Relaxed point defects in PrInO3 (P63cm)

Each is one defect in a periodic cell, named by the atoms that it adds and removes. Nearby atoms may have rearranged, and its site needn't be the most stable one. Unless it was free, the lattice is the bulk crystal's, which may come from another functional.

One interstitial In atom (In19O54Pr18, charge +1), loosely relaxed in r2SCAN:
91
Lattice="9.8076 5.6624 0 0 11.3249 0 0 0 12.4801" pbc="T T T"
Pr 6.543 3.787 0.441
Pr 6.544 7.537 0.444
Pr 9.806 9.434 0.45
Pr 9.806 13.213 0.449
O 2.308 3.795 1.179
O 2.301 7.516 1.167
O 5.402 9.596 1.195
O 2.243 11.332 1.159
O 8.546 11.325 1.243
O 5.394 13.052 1.198
O 5.305 5.662 1.278
O 8.798 7.406 1.285
O 8.799 15.244 1.283
In 4.315 11.313 1.985
O 0.011 3.792 3.033
O 0.012 7.533 3.04
O 6.549 7.543 3.063
O 6.546 15.1 3.059
In 2.179 3.792 3.294
In 2.182 7.543 3.29
In 5.436 5.659 3.358
In 8.723 7.581 3.366
In 5.507 9.343 3.439
O 3.237 9.374 3.42
In 2.032 11.326 3.38
In 8.746 11.325 3.365
In 5.504 13.297 3.432
In 8.721 15.069 3.365
O 3.23 1.967 3.512
O 3.262 5.666 3.58
O 9.751 5.664 3.631
O 6.631 11.319 3.658
O 2.019 3.76 5.4
O 5.593 5.661 5.424
O 2.036 7.591 5.399
O 8.633 7.688 5.431
O 2.194 11.309 5.437
O 8.632 14.966 5.432
O 5.463 9.284 5.492
O 8.891 11.323 5.455
O 5.483 13.365 5.486
Pr 3.234 5.667 6.188
Pr 9.772 5.664 6.248
Pr 6.567 11.324 6.238
Pr 3.24 1.911 6.309
Pr 3.241 9.418 6.368
Pr 0.01 3.793 6.679
Pr 6.535 3.778 6.703
Pr 0.01 7.533 6.67
Pr 6.536 7.546 6.7
O 4.393 11.335 7.447
O 1.099 1.767 7.471
O 4.221 3.84 7.466
O 1.255 5.669 7.531
O 7.788 5.664 7.535
O 4.228 7.477 7.475
O 1.084 9.56 7.478
O 7.55 9.565 7.51
O 7.556 13.083 7.509
O 6.532 3.794 9.293
O 6.532 7.534 9.298
O 9.797 9.441 9.302
O 9.795 13.211 9.307
In 1.044 1.886 9.519
In 4.354 3.819 9.515
In 4.356 7.502 9.521
In 1.035 9.441 9.524
In 4.364 11.328 9.493
In 1.074 5.664 9.601
In 7.61 5.664 9.616
In 7.638 9.408 9.571
In 7.638 13.242 9.57
O 3.253 1.909 9.717
O 3.251 9.417 9.7
O 6.556 11.326 9.817
O 3.244 5.661 9.887
O 9.784 5.666 9.866
O 1.002 2.027 11.601
O 4.544 3.777 11.592
O 4.539 7.546 11.595
O 1.004 9.301 11.604
O 7.708 9.282 11.645
O 4.33 11.319 11.614
O 7.705 13.368 11.646
O 0.933 5.66 11.679
O 7.481 5.662 11.693
Pr 3.221 2.003 12.287
Pr 3.219 9.314 12.293
Pr 6.664 11.323 12.286
Pr 3.274 5.659 12.471
Pr 9.774 5.665 12.453

One interstitial In atom (In19O54Pr18, charge +2, atomic moments summing to 0.7 μB), loosely relaxed in r2SCAN:
91
Lattice="9.8076 5.6624 0 0 11.3249 0 0 0 12.4801" pbc="T T T"
Pr 6.549 3.785 0.444
Pr 6.548 7.54 0.444
Pr 9.804 9.439 0.452
Pr 9.803 13.21 0.451
O 2.316 3.787 1.184
O 2.315 7.535 1.182
O 2.248 11.328 1.206
O 5.304 5.662 1.27
O 8.803 7.409 1.28
O 5.413 9.644 1.264
O 8.536 11.324 1.253
O 5.41 13.006 1.267
O 8.804 15.241 1.278
In 4.285 11.324 1.93
O 0.024 3.787 3.045
O 6.561 3.805 3.048
O 0.026 7.538 3.047
O 6.561 7.521 3.048
In 2.217 3.732 3.275
In 2.217 7.595 3.276
O 3.334 9.574 3.253
In 8.725 11.327 3.339
O 3.335 13.077 3.265
In 5.437 5.663 3.353
In 8.722 7.587 3.362
In 1.961 11.325 3.411
In 8.722 15.062 3.362
In 5.537 9.299 3.453
In 5.539 13.351 3.453
O 3.257 5.662 3.573
O 6.48 11.324 3.6
O 9.704 5.662 3.658
O 2.084 3.651 5.352
O 5.594 5.662 5.424
O 2.088 7.673 5.356
O 8.621 7.694 5.43
O 8.837 11.323 5.409
O 8.621 14.957 5.431
O 5.428 9.283 5.494
O 2.222 11.322 5.455
O 5.432 13.365 5.494
Pr 3.241 5.661 6.147
Pr 9.754 5.662 6.243
Pr 6.546 11.324 6.246
Pr 3.244 1.892 6.477
Pr 3.243 9.433 6.487
Pr 9.806 9.452 6.642
Pr 9.807 13.199 6.641
Pr 6.54 3.787 6.707
Pr 6.54 7.538 6.706
O 1.06 1.767 7.486
O 4.219 3.87 7.481
O 1.256 5.664 7.482
O 7.788 5.663 7.538
O 4.22 7.452 7.481
O 1.057 9.559 7.487
O 7.557 9.57 7.498
O 4.415 11.327 7.493
O 7.557 13.08 7.497
O 6.536 3.79 9.302
O 6.536 7.539 9.302
O 9.799 9.45 9.287
O 9.799 13.201 9.287
In 1.013 1.889 9.538
In 4.365 3.834 9.533
In 4.365 7.49 9.533
In 1.013 9.437 9.538
In 4.378 11.326 9.549
In 1.074 5.663 9.58
In 7.607 5.664 9.621
In 7.642 9.413 9.564
In 7.641 13.238 9.562
O 3.249 1.904 9.691
O 3.249 9.422 9.686
O 6.555 11.325 9.829
O 3.238 5.663 9.905
O 9.775 5.664 9.89
O 1.006 2.032 11.613
O 4.545 3.767 11.607
O 4.542 7.558 11.606
O 1.006 9.293 11.613
O 7.707 9.285 11.648
O 7.706 13.366 11.647
O 0.933 5.663 11.675
O 7.48 5.663 11.708
O 4.324 11.323 11.683
Pr 3.206 2.024 12.283
Pr 3.205 9.299 12.286
Pr 6.681 11.325 12.287
Pr 3.278 5.662 12.472
Pr 9.775 5.663 12.461

O in place of one Pr atom (In18O55Pr17, charge +1, atomic moments summing to 1.7 μB), loosely relaxed in r2SCAN:
90
Lattice="9.8076 5.6624 0 0 11.3249 0 0 0 12.4801" pbc="T T T"
Pr 3.275 1.961 0.308
Pr 0.059 3.821 0.306
Pr 6.539 7.505 0.323
Pr 3.23 9.415 0.324
Pr 6.566 3.793 0.366
Pr 9.802 13.249 0.382
O 0.153 0.267 0.722
O 9.288 7.031 1.16
O 5.501 9.532 1.24
O 8.568 11.326 1.244
O 1.443 11.561 1.159
O 5.521 13.085 1.242
O 2.278 3.948 1.284
O 5.282 5.664 1.273
O 2.264 7.408 1.27
O 8.759 15.206 1.355
O 6.737 7.526 2.897
O 3.148 9.596 2.896
O 3.202 13.1 2.95
O 9.746 9.322 2.951
O 9.785 13.216 3.074
O 6.562 15.075 3.072
In 2.166 3.75 3.327
In 5.476 5.651 3.324
In 2.16 7.565 3.324
In 5.454 9.444 3.28
In 8.715 11.299 3.309
In 5.431 13.193 3.307
In 8.709 15.075 3.43
In 8.763 7.525 3.475
In 2.139 11.351 3.476
O 3.271 5.663 3.643
O 6.533 11.314 3.61
O 0.007 0.006 3.736
O 5.33 9.236 5.315
O 2.075 3.593 5.374
O 5.644 5.686 5.375
O 2.104 7.731 5.376
O 8.895 11.287 5.373
O 5.325 13.349 5.369
O 8.642 7.677 5.523
O 2.328 11.322 5.524
O 8.646 14.973 5.475
Pr 6.528 11.31 6.15
Pr 3.27 5.661 6.151
Pr 9.804 16.981 6.34
Pr 6.526 7.547 6.707
Pr 3.27 9.425 6.711
Pr 9.798 9.446 6.713
Pr 3.281 13.207 6.713
Pr 9.805 13.193 6.67
Pr 6.524 15.086 6.668
O 1.032 1.785 7.535
O 4.267 3.945 7.483
O 1.285 5.666 7.483
O 7.73 5.651 7.525
O 4.262 7.381 7.492
O 1.027 9.522 7.524
O 7.511 9.598 7.488
O 4.556 11.302 7.491
O 7.526 13.035 7.469
O 6.525 7.575 9.325
O 3.289 9.435 9.33
O 9.767 9.477 9.299
O 3.325 13.2 9.299
O 9.777 13.185 9.289
O 6.528 15.056 9.287
In 1.082 1.871 9.611
In 4.364 3.782 9.575
In 7.653 5.644 9.613
In 1.088 5.669 9.575
In 4.359 7.548 9.583
In 7.616 9.439 9.59
In 1.058 9.451 9.614
In 4.362 11.315 9.591
In 7.615 13.188 9.571
O 0.002 0.005 9.695
O 3.274 5.676 9.918
O 6.523 11.302 9.943
O 1.347 2.336 11.555
O 7.24 5.651 11.599
O 1.258 9.106 11.609
O 4.441 3.645 11.66
O 0.932 5.674 11.661
O 4.452 7.715 11.687
O 7.733 9.264 11.694
O 4.152 11.329 11.693
O 7.698 13.333 11.655
Pr 3.274 5.674 12.439
Pr 6.534 11.321 12.462

O in place of one Pr atom (In18O55Pr17, charge -1), loosely relaxed in r2SCAN:
90
Lattice="9.8076 5.6624 0 0 11.3249 0 0 0 12.4801" pbc="T T T"
Pr 3.269 1.957 0.333
Pr 0.075 3.8 0.334
Pr 6.58 7.504 0.356
Pr 0.003 7.607 0.412
Pr 3.229 9.434 0.352
Pr 6.601 15.122 0.412
O 0.166 0.264 0.975
O 5.523 9.547 1.235
O 8.578 11.315 1.242
O 5.526 13.077 1.243
O 2.3 3.967 1.29
O 5.293 5.683 1.288
O 9.285 7.193 1.305
O 2.291 7.414 1.288
O 1.575 11.663 1.305
O 8.678 15.013 1.381
O 6.69 7.55 2.972
O 9.78 9.372 3.028
O 3.202 9.566 2.964
O 3.241 13.146 3.026
O 6.486 3.772 3.166
O 0.037 7.494 3.165
In 2.181 3.763 3.339
In 5.469 5.669 3.346
In 2.186 7.564 3.346
In 5.457 9.44 3.288
In 8.74 11.297 3.318
In 5.429 13.21 3.318
In 8.789 7.497 3.438
In 2.112 11.354 3.441
In 8.698 15.049 3.404
O 6.546 11.321 3.612
O 3.28 5.667 3.673
O 9.792 16.94 3.806
O 5.349 9.254 5.34
O 2.098 3.618 5.396
O 5.627 5.702 5.409
O 2.138 7.719 5.409
O 8.886 11.284 5.396
O 5.343 13.33 5.396
O 8.651 7.676 5.494
O 2.336 11.323 5.497
O 8.638 14.946 5.472
Pr 6.54 11.311 6.142
Pr 3.282 5.668 6.177
Pr 9.806 16.969 6.346
Pr 0.004 7.526 6.648
Pr 6.528 15.084 6.646
Pr 0 3.778 6.691
Pr 6.54 7.552 6.693
Pr 3.283 9.432 6.695
Pr 3.287 13.206 6.692
O 1.043 1.79 7.516
O 4.272 3.936 7.492
O 1.287 5.659 7.491
O 7.728 5.651 7.513
O 4.28 7.398 7.508
O 1.043 9.51 7.515
O 7.525 9.602 7.486
O 4.567 11.309 7.487
O 7.534 13.032 7.467
O 6.545 7.589 9.297
O 3.312 9.454 9.299
O 9.773 9.471 9.27
O 3.33 13.19 9.273
O 9.779 13.186 9.255
O 6.544 15.054 9.254
In 1.082 1.86 9.607
In 4.379 3.777 9.581
In 7.665 5.645 9.617
In 1.096 5.673 9.581
In 4.379 7.569 9.599
In 7.631 9.443 9.585
In 1.068 9.455 9.619
O 0.007 11.324 9.641
In 4.377 11.32 9.586
In 7.625 13.19 9.561
O 3.296 5.692 9.902
O 6.533 11.299 9.937
O 1.39 2.392 11.522
O 4.438 3.647 11.649
O 0.955 5.66 11.649
O 7.144 5.669 11.57
O 1.35 9.017 11.573
O 7.709 13.335 11.631
O 4.481 7.743 11.691
O 7.748 9.266 11.681
O 4.162 11.333 11.682
Pr 3.296 5.687 12.431
Pr 6.55 11.329 12.465

O in place of one Pr atom (In18O55Pr17, charge -3), loosely relaxed in r2SCAN:
90
Lattice="9.8076 5.6624 0 0 11.3249 0 0 0 12.4801" pbc="T T T"
Pr 3.203 1.957 0.434
Pr 6.575 3.828 0.435
Pr 0.013 7.431 0.435
Pr 6.564 7.616 0.408
Pr 3.268 9.463 0.396
O 8.89 7.62 1.239
O 5.527 13.128 1.246
O 8.852 15.113 1.234
O 2.447 3.977 1.34
O 5.266 5.709 1.25
O 2.291 7.44 1.273
O 5.502 9.62 1.274
O 2.003 11.327 1.285
O 8.427 11.467 1.35
O 8.234 6.267 1.633
O 6.573 3.834 3.082
O 3.276 9.473 3.088
O 3.286 13.208 3.123
O 0.059 7.571 3.159
O 6.544 7.677 3.154
In 2.178 3.809 3.332
In 5.48 5.74 3.309
In 2.209 7.583 3.349
In 8.729 11.33 3.338
In 5.47 13.255 3.315
In 8.775 15.16 3.303
In 8.721 7.591 3.411
In 5.439 9.508 3.355
In 2.211 11.354 3.363
O 0.005 3.784 3.586
O 0.073 0.054 3.74
O 3.299 5.727 3.701
O 6.514 11.362 3.706
O 2.208 3.671 5.415
O 5.635 5.717 5.387
O 2.137 7.741 5.429
O 5.36 9.343 5.437
O 2.384 11.344 5.442
O 8.839 11.424 5.42
O 5.386 13.394 5.394
O 8.668 15.01 5.385
O 8.609 7.638 5.482
Pr 0.03 0.023 6.223
Pr 3.3 5.699 6.188
Pr 6.543 11.369 6.205
Pr 0.019 3.811 6.458
Pr 3.304 1.926 6.645
Pr 6.56 3.814 6.601
Pr 0.014 7.591 6.615
Pr 6.54 7.587 6.654
Pr 3.289 9.472 6.685
O 1.033 1.811 7.449
O 1.25 5.678 7.43
O 7.59 9.613 7.448
O 4.329 3.956 7.459
O 7.791 5.673 7.459
O 4.273 7.442 7.494
O 1.039 9.608 7.491
O 4.539 11.35 7.503
O 7.555 13.135 7.454
O 3.316 1.931 9.208
O 0.016 3.8 9.228
O 6.557 3.798 9.243
O 6.536 7.56 9.195
O 9.805 13.261 9.189
O 3.287 9.466 9.306
In 1.097 1.926 9.535
In 1.099 5.675 9.511
In 7.619 5.688 9.536
In 7.657 9.47 9.532
In 4.4 3.789 9.554
In 4.383 7.565 9.584
In 1.092 9.448 9.579
In 4.374 11.375 9.592
In 7.652 13.26 9.552
O 3.327 5.656 9.802
O 9.777 5.661 9.794
O 6.559 11.406 9.803
O 1.365 1.779 11.524
O 1.052 5.944 11.501
O 7.394 9.283 11.517
O 4.474 3.648 11.622
O 7.448 5.691 11.579
O 4.429 7.692 11.647
O 1.167 9.347 11.64
O 7.723 13.392 11.616
O 4.231 11.348 11.652
Pr 0.009 0.034 12.388
Pr 3.21 5.642 12.402
Pr 6.603 11.318 12.408

O in place of one Pr atom (In18O55Pr17, charge -5), loosely relaxed in r2SCAN:
90
Lattice="9.8076 5.6624 0 0 11.3249 0 0 0 12.4801" pbc="T T T"
Pr 6.502 11.345 0.007
Pr 6.608 7.505 0.388
Pr 3.207 9.429 0.42
Pr 6.597 15.114 0.446
Pr 0.012 7.534 0.452
Pr 3.223 13.176 0.496
O 2.11 3.889 1.326
O 5.261 5.638 1.334
O 2.281 7.353 1.323
O 5.482 9.535 1.29
O 8.624 11.213 1.268
O 5.511 13.094 1.335
O 8.762 7.711 1.38
O 2.182 11.291 1.367
O 8.737 15.051 1.375
O 6.527 7.502 3.141
O 3.267 1.899 3.197
O 6.525 3.769 3.181
O 0.022 7.492 3.194
O 3.265 9.385 3.201
In 5.444 9.387 3.345
In 8.739 11.259 3.329
In 2.143 3.753 3.386
In 5.459 5.639 3.398
In 2.193 7.502 3.372
In 8.732 7.537 3.41
In 2.161 11.304 3.401
In 5.441 13.222 3.401
In 8.728 15.09 3.408
O 0.009 3.757 3.633
O 3.283 5.618 3.699
O 6.53 11.299 3.659
O 0.002 11.311 3.76
O 2.129 7.643 5.419
O 5.407 9.255 5.418
O 8.825 11.363 5.423
O 2.197 3.611 5.473
O 5.638 5.632 5.476
O 8.603 7.577 5.503
O 2.329 11.32 5.477
O 5.392 13.337 5.471
O 8.629 14.984 5.485
Pr 3.298 5.631 6.21
Pr 6.553 11.293 6.21
Pr 0.007 11.299 6.403
Pr 0.012 3.783 6.555
Pr 0.003 7.518 6.632
Pr 3.297 9.395 6.637
Pr 6.533 7.522 6.738
Pr 3.291 13.199 6.715
Pr 6.548 15.086 6.79
O 1.298 5.695 7.423
O 1.103 9.436 7.441
O 1.023 1.824 7.491
O 4.281 3.919 7.548
O 4.224 7.377 7.502
O 7.574 9.548 7.484
O 4.552 11.26 7.471
O 7.56 13.023 7.482
O 7.754 5.655 7.621
O 0.044 3.986 9.157
O 6.399 7.595 9.214
O 3.354 13.134 9.197
O 9.777 13.177 9.224
O 3.334 9.426 9.268
O 6.518 14.955 9.288
O 0.176 11.133 9.433
In 1.134 5.705 9.545
In 0.962 1.854 9.608
In 4.345 7.525 9.622
In 1.149 9.342 9.587
In 7.724 9.293 9.611
In 4.399 11.298 9.579
In 7.624 13.16 9.59
In 4.382 3.684 9.653
In 7.857 5.885 9.749
O 3.291 5.621 9.901
O 6.551 11.301 9.878
O 8.84 7.628 10.511
O 1.684 2.468 11.415
O 6.997 5.584 11.565
O 0.937 5.677 11.625
O 1.367 8.887 11.555
O 4.467 3.596 11.721
O 4.418 7.642 11.694
O 7.465 9.439 11.71
O 4.195 11.312 11.661
O 7.727 13.304 11.679
Pr 3.256 5.599 12.448
Pr 9.748 9.246 12.442

O in place of one Pr atom (In18O55Pr17, charge +2, atomic moments summing to 0.9 μB), loosely relaxed in r2SCAN:
90
Lattice="9.8076 5.6624 0 0 11.3249 0 0 0 12.4801" pbc="T T T"
Pr 3.282 1.957 0.328
Pr 0.051 3.823 0.325
Pr 6.529 7.506 0.321
Pr 3.228 9.416 0.317
Pr 6.547 3.79 0.361
Pr 0.006 7.573 0.35
O 0.147 0.263 0.718
O 9.279 7.019 1.162
O 5.495 9.533 1.236
O 8.571 11.334 1.239
O 1.43 11.557 1.164
O 5.522 13.084 1.243
O 2.273 3.938 1.285
O 5.286 5.66 1.271
O 2.256 7.412 1.263
O 8.818 15.267 1.336
O 6.728 7.531 2.897
O 3.153 9.591 2.898
O 9.739 9.328 2.953
O 3.205 13.099 2.954
O 9.753 13.249 3.032
O 6.591 15.071 3.035
In 2.161 3.746 3.329
In 5.485 5.653 3.323
In 2.152 7.575 3.319
In 5.451 9.442 3.28
In 8.705 11.31 3.306
In 5.439 13.194 3.308
In 8.706 15.085 3.441
In 8.752 7.535 3.477
In 2.148 11.347 3.476
O 3.269 5.667 3.637
O 6.531 11.312 3.613
O 0.001 0.003 3.716
O 5.334 9.234 5.322
O 2.069 3.583 5.378
O 5.663 5.672 5.376
O 2.083 7.737 5.373
O 8.903 11.297 5.37
O 5.335 13.358 5.372
O 8.644 7.671 5.523
O 2.324 11.322 5.521
O 8.643 14.972 5.487
Pr 3.271 5.662 6.142
Pr 6.53 11.309 6.152
Pr 9.804 16.973 6.293
Pr 6.529 7.548 6.7
Pr 3.274 9.424 6.695
Pr 9.796 9.447 6.702
Pr 3.287 13.206 6.699
Pr 9.801 13.191 6.673
Pr 6.525 15.08 6.675
O 4.263 3.946 7.479
O 1.288 5.664 7.479
O 4.262 7.377 7.489
O 7.515 9.592 7.493
O 4.551 11.303 7.491
O 7.528 13.033 7.48
O 1.005 1.738 7.573
O 7.777 5.651 7.566
O 1.013 9.549 7.556
O 6.51 7.576 9.326
O 3.307 9.42 9.323
O 9.775 9.489 9.292
O 3.334 13.212 9.29
O 9.781 13.162 9.299
O 6.509 15.047 9.294
In 1.147 1.979 9.613
In 4.356 3.787 9.573
In 7.537 5.641 9.618
In 1.099 5.662 9.572
In 4.354 7.536 9.582
In 1.125 9.344 9.615
In 7.617 9.442 9.592
In 4.365 11.313 9.59
In 7.611 13.177 9.576
O 0.013 11.326 9.711
O 3.272 5.668 9.926
O 6.521 11.299 9.945
O 1.325 2.3 11.577
O 7.299 5.65 11.612
O 1.221 9.19 11.615
O 4.443 3.64 11.663
O 0.933 5.671 11.662
O 4.446 7.708 11.685
O 7.736 9.257 11.69
O 4.147 11.335 11.686
O 7.695 13.343 11.656
Pr 3.274 5.667 12.454
Pr 6.531 11.318 12.463

O in place of one Pr atom (In18O55Pr17, charge -2, atomic moments summing to 0.9 μB), loosely relaxed in r2SCAN:
90
Lattice="9.8076 5.6624 0 0 11.3249 0 0 0 12.4801" pbc="T T T"
Pr 6.515 7.608 0.333
Pr 3.217 1.951 0.436
Pr 6.537 3.836 0.42
Pr 0.011 7.466 0.423
Pr 3.281 9.473 0.411
O 5.253 5.726 1.247
O 5.523 13.132 1.236
O 8.891 15.241 1.238
O 2.465 3.97 1.336
O 2.281 7.449 1.266
O 5.522 9.604 1.259
O 1.99 11.323 1.264
O 8.406 11.541 1.348
O 8.826 7.207 1.378
O 8.03 6.075 1.707
O 6.581 3.827 3.053
O 0.041 7.615 3.135
O 6.6 7.668 3.119
O 3.284 9.481 3.084
O 3.278 13.205 3.108
In 2.164 3.807 3.327
In 5.483 5.735 3.306
In 2.205 7.588 3.341
In 5.453 9.499 3.343
In 8.733 11.342 3.332
In 5.462 13.249 3.305
In 8.761 15.173 3.329
O 9.798 9.455 3.428
In 2.196 11.357 3.352
In 8.731 7.639 3.52
O 0.045 0.094 3.746
O 3.304 5.728 3.68
O 6.513 11.361 3.687
O 2.156 3.673 5.405
O 5.648 5.727 5.377
O 2.13 7.738 5.413
O 5.387 9.323 5.423
O 2.378 11.349 5.434
O 8.864 11.39 5.41
O 5.389 13.397 5.379
O 8.666 15.023 5.399
O 8.634 7.691 5.561
Pr 0.039 0.03 6.243
Pr 3.297 5.7 6.164
Pr 6.55 11.37 6.187
Pr 3.309 1.929 6.632
Pr 0.028 3.833 6.599
Pr 6.551 3.811 6.606
Pr 0.012 7.588 6.608
Pr 6.536 7.59 6.686
Pr 3.301 9.469 6.651
O 1.056 1.81 7.473
O 4.316 3.964 7.454
O 1.276 5.708 7.452
O 7.788 5.672 7.459
O 4.269 7.431 7.489
O 1.052 9.594 7.466
O 7.568 9.632 7.486
O 4.548 11.354 7.492
O 7.554 13.129 7.45
O 3.332 1.933 9.224
O 0.026 3.815 9.226
O 6.536 7.558 9.236
O 9.799 13.265 9.192
O 6.551 3.805 9.253
O 3.3 9.462 9.285
In 1.129 1.942 9.541
In 1.102 5.698 9.527
In 7.627 5.683 9.528
In 1.118 9.428 9.545
In 4.395 3.797 9.555
In 4.374 7.563 9.577
In 7.657 9.484 9.554
In 4.386 11.372 9.587
In 7.649 13.273 9.553
O 3.314 5.662 9.828
O 0 11.309 9.757
O 6.568 11.418 9.838
O 1.334 1.815 11.541
O 1.026 5.958 11.524
O 4.475 3.661 11.63
O 7.488 5.696 11.577
O 4.437 7.701 11.646
O 1.2 9.323 11.612
O 7.455 9.286 11.551
O 4.22 11.344 11.649
O 7.732 13.432 11.629
Pr 0.076 11.301 12.258
Pr 3.202 5.646 12.415
Pr 6.591 11.342 12.41

O in place of one Pr atom (In18O55Pr17, charge -4, atomic moments summing to 0.9 μB), loosely relaxed in r2SCAN:
90
Lattice="9.8076 5.6624 0 0 11.3249 0 0 0 12.4801" pbc="T T T"
Pr 6.53 11.308 0
Pr -0.001 3.598 0.054
Pr 6.627 7.462 0.399
Pr 3.221 9.422 0.426
Pr 0.023 7.545 0.451
Pr 3.244 13.161 0.486
Pr 6.591 15.083 0.455
O 2.138 3.889 1.325
O 5.266 5.629 1.337
O 2.292 7.348 1.319
O 5.527 9.515 1.268
O 8.631 11.195 1.259
O 5.537 13.042 1.312
O 8.759 7.704 1.393
O 2.187 11.289 1.36
O 8.735 15.061 1.363
O 3.284 1.899 3.175
O 0.03 7.492 3.161
O 6.525 7.493 3.157
O 3.279 9.379 3.172
O 6.519 15.08 3.174
In 5.452 9.38 3.336
In 8.748 11.271 3.326
In 2.167 3.754 3.386
In 5.452 5.629 3.399
In 2.195 7.508 3.377
In 8.732 7.537 3.409
In 2.172 11.301 3.391
In 5.448 13.206 3.385
In 8.731 15.084 3.394
O 0.024 3.766 3.63
O 6.541 11.29 3.648
O 3.277 5.628 3.713
O 0.005 11.309 3.764
O 2.109 7.662 5.439
O 5.384 9.268 5.415
O 8.834 11.389 5.422
O 2.205 3.61 5.475
O 5.623 5.63 5.474
O 8.599 7.589 5.49
O 2.335 11.318 5.466
O 5.388 13.334 5.459
O 8.639 14.969 5.47
Pr 3.29 5.639 6.226
Pr 6.546 11.302 6.186
Pr -0.001 11.311 6.332
Pr 0.013 3.784 6.501
Pr 0.001 7.53 6.665
Pr 6.522 7.528 6.699
Pr 3.285 9.409 6.661
Pr 3.297 13.199 6.71
Pr 6.548 15.085 6.75
O 1.271 5.667 7.446
O 7.581 9.557 7.444
O 1.012 1.815 7.492
O 4.295 3.919 7.547
O 4.229 7.389 7.509
O 1.061 9.509 7.501
O 4.558 11.266 7.481
O 7.546 13.028 7.494
O 7.76 5.66 7.585
O 0.01 3.918 9.213
O 6.432 7.606 9.201
O 3.351 13.151 9.198
O 9.784 13.19 9.243
O 3.311 9.442 9.278
O 6.558 15.017 9.28
In 7.684 9.354 9.537
In 0.994 1.894 9.594
In 4.392 3.705 9.646
In 1.115 5.686 9.555
In 4.346 7.541 9.619
In 1.113 9.407 9.623
O 0.087 11.241 9.593
In 4.392 11.307 9.583
In 7.63 13.177 9.592
In 7.72 5.789 9.708
O 3.288 5.628 9.891
O 6.56 11.293 9.879
O 8.777 7.56 10.717
O 1.658 2.436 11.428
O 6.932 5.556 11.556
O 0.946 5.673 11.627
O 1.361 8.923 11.571
O 7.561 9.358 11.629
O 4.464 3.586 11.707
O 4.441 7.647 11.685
O 4.222 11.302 11.661
O 7.725 13.29 11.673
Pr 3.274 5.609 12.44

O in place of one In atom (In17O55Pr18, charge +1, atomic moments summing to 1.7 μB), loosely relaxed in r2SCAN:
90
Lattice="9.8076 5.6624 0 0 11.3249 0 0 0 12.4801" pbc="T T T"
Pr 3.273 9.447 0.28
Pr 6.539 3.784 0.433
Pr 9.799 9.437 0.388
Pr 9.792 13.233 0.427
Pr 3.298 1.961 0.518
Pr 6.53 7.558 0.453
O 2.208 3.993 1.235
O 8.786 7.427 1.227
O 2.008 11.337 1.157
O 8.547 11.318 1.249
O 5.594 13.07 1.243
O 8.793 15.245 1.233
O 5.277 5.673 1.271
O 2.311 7.524 1.337
O 5.436 9.59 1.318
O 3.396 2.107 2.981
O 6.533 3.789 3.069
O 6.542 7.561 3.072
O 9.799 9.431 3.062
O 9.761 13.2 3.06
In 2.165 3.758 3.338
In 5.445 5.662 3.35
In 8.733 7.535 3.335
O 3.181 9.643 3.253
In 8.725 11.305 3.345
In 5.452 13.244 3.342
In 8.689 15.118 3.34
In 2.065 7.454 3.377
In 5.591 9.47 3.37
O 3.246 5.661 3.661
O 9.534 5.656 3.737
O 2.582 10.882 3.693
O 6.567 11.351 3.681
O 2.499 10.992 5.048
O 2.092 3.63 5.43
O 5.601 5.658 5.418
O 2.112 7.701 5.41
O 8.621 7.744 5.435
O 5.342 9.288 5.403
O 8.892 11.319 5.429
O 5.369 13.342 5.434
O 8.618 14.891 5.438
Pr 9.732 5.65 6.119
Pr 3.264 5.636 6.177
Pr 6.54 11.332 6.21
Pr 6.562 7.541 6.642
Pr 6.545 15.089 6.643
Pr 3.307 1.959 6.67
Pr 0.001 3.764 6.67
Pr 9.797 13.212 6.671
Pr 3.324 9.319 6.779
O 1.053 1.676 7.447
O 4.264 3.896 7.504
O 1.27 5.667 7.507
O 7.812 5.654 7.46
O 4.29 7.358 7.52
O 1.06 9.625 7.455
O 7.529 9.583 7.508
O 4.446 11.311 7.463
O 7.535 13.06 7.511
O 3.283 1.91 9.281
O 0.008 3.757 9.306
O 6.53 3.79 9.293
O 6.546 7.538 9.278
O 0.002 7.578 9.277
O 3.29 9.417 9.357
In 1.106 1.874 9.564
In 4.362 3.782 9.608
In 1.093 5.672 9.582
In 7.618 5.663 9.558
In 4.389 7.517 9.602
In 7.621 9.436 9.583
In 1.079 9.458 9.555
In 4.343 11.35 9.575
In 7.626 13.225 9.583
O 3.278 5.662 9.912
O 9.785 5.669 9.873
O 6.51 11.337 9.879
O 0.928 5.712 11.648
O 7.431 5.687 11.638
O 1.154 9.316 11.633
O 7.666 9.299 11.649
O 7.717 13.353 11.647
O 1.196 2 11.651
O 4.432 3.665 11.683
O 4.455 7.697 11.662
O 4.167 11.372 11.657
Pr 9.729 5.68 12.395
Pr 6.53 11.346 12.425
Pr 3.265 5.679 12.45
